Relaxed structures: MoO3 on HfSSe

In the stack, the two sheets are strained by up to about 3% to share a cell.

The stack (Hf12Mo20O60S12Se12), relaxed in r2SCAN+rVV10:
116
Lattice="7.3567 0 0 0 19.2576 0 0 0 26.275" pbc="T T F"
S 0 2.135 6.999
S 3.678 2.135 6.999
S 1.84 5.342 6.995
S 5.518 5.342 6.995
S 0 8.558 6.999
S 3.679 8.558 6.999
S 1.839 11.765 7.002
S 5.518 11.765 7.002
S 0 14.974 7.008
S 3.679 14.974 7.008
S 1.84 18.183 7.008
S 5.518 18.183 7.008
Hf 0.001 0.003 8.39
Hf 3.679 0.003 8.39
Hf 1.839 3.212 8.382
Hf 5.517 3.212 8.382
Hf 0.002 6.418 8.377
Hf 3.68 6.418 8.377
Hf 1.839 9.628 8.384
Hf 5.517 9.628 8.384
Hf 0.001 12.836 8.39
Hf 3.679 12.836 8.39
Hf 1.839 16.048 8.393
Hf 5.518 16.048 8.393
Se 1.843 1.081 9.991
Se 5.521 1.081 9.991
Se 3.673 4.285 9.99
Se 7.351 4.285 9.99
Se 1.846 7.489 9.975
Se 5.524 7.489 9.975
Se 3.675 10.699 9.997
Se 7.353 10.699 9.997
Se 1.841 13.909 9.999
Se 5.519 13.909 9.999
Se -0.001 17.123 10.004
Se 3.678 17.123 10.004
O 1.221 0.027 12.99
O 4.899 0.027 12.99
O 1.24 3.886 12.989
O 4.919 3.886 12.989
O 1.213 7.749 13
O 4.892 7.749 13
O 1.236 11.596 12.987
O 4.914 11.596 12.987
O 1.227 15.447 12.987
O 4.905 15.447 12.987
Mo 1.23 3.764 14.66
Mo 4.908 3.764 14.66
Mo 1.228 7.617 14.669
Mo 4.906 7.617 14.669
Mo 1.23 11.47 14.657
Mo 4.908 11.47 14.657
Mo 1.229 15.32 14.657
Mo 4.907 15.32 14.657
Mo 1.228 19.17 14.66
Mo 4.906 19.17 14.66
O 1.229 2.014 14.901
O 4.908 2.014 14.901
O 1.23 5.865 14.902
O 4.908 5.865 14.902
O 1.23 9.72 14.901
O 4.908 9.72 14.901
O 1.229 13.57 14.899
O 4.908 13.57 14.899
O 1.23 17.42 14.904
O 4.908 17.42 14.904
O 3.067 0.166 15.201
O 6.746 0.166 15.201
O 3.069 4.017 15.201
O 6.747 4.017 15.201
O 3.067 7.869 15.207
O 6.746 7.869 15.207
O 3.068 11.721 15.2
O 6.747 11.721 15.2
O 3.068 15.572 15.199
O 6.746 15.572 15.199
O 1.229 0.168 17.066
O 4.908 0.168 17.066
O 1.23 4.019 17.066
O 4.908 4.019 17.066
O 1.229 7.871 17.066
O 4.908 7.871 17.066
O 1.23 11.722 17.065
O 4.908 11.722 17.065
O 1.229 15.574 17.065
O 4.908 15.574 17.065
O 3.07 2.178 17.364
O 6.748 2.178 17.364
O 3.07 6.029 17.364
O 6.748 6.029 17.364
O 3.07 9.88 17.364
O 6.748 9.88 17.364
O 3.07 13.732 17.364
O 6.748 13.732 17.364
O 3.07 17.584 17.364
O 6.748 17.584 17.364
Mo 3.069 0.431 17.611
Mo 6.747 0.431 17.611
Mo 3.069 4.283 17.61
Mo 6.747 4.283 17.61
Mo 3.069 8.134 17.612
Mo 6.747 8.134 17.612
Mo 3.069 11.986 17.61
Mo 6.747 11.986 17.61
Mo 3.069 15.837 17.61
Mo 6.747 15.837 17.61
O 3.07 0.303 19.276
O 6.748 0.303 19.276
O 3.07 4.155 19.276
O 6.748 4.155 19.276
O 3.07 8.006 19.278
O 6.748 8.006 19.278
O 3.07 11.858 19.275
O 6.748 11.858 19.275
O 3.07 15.709 19.276
O 6.748 15.709 19.276
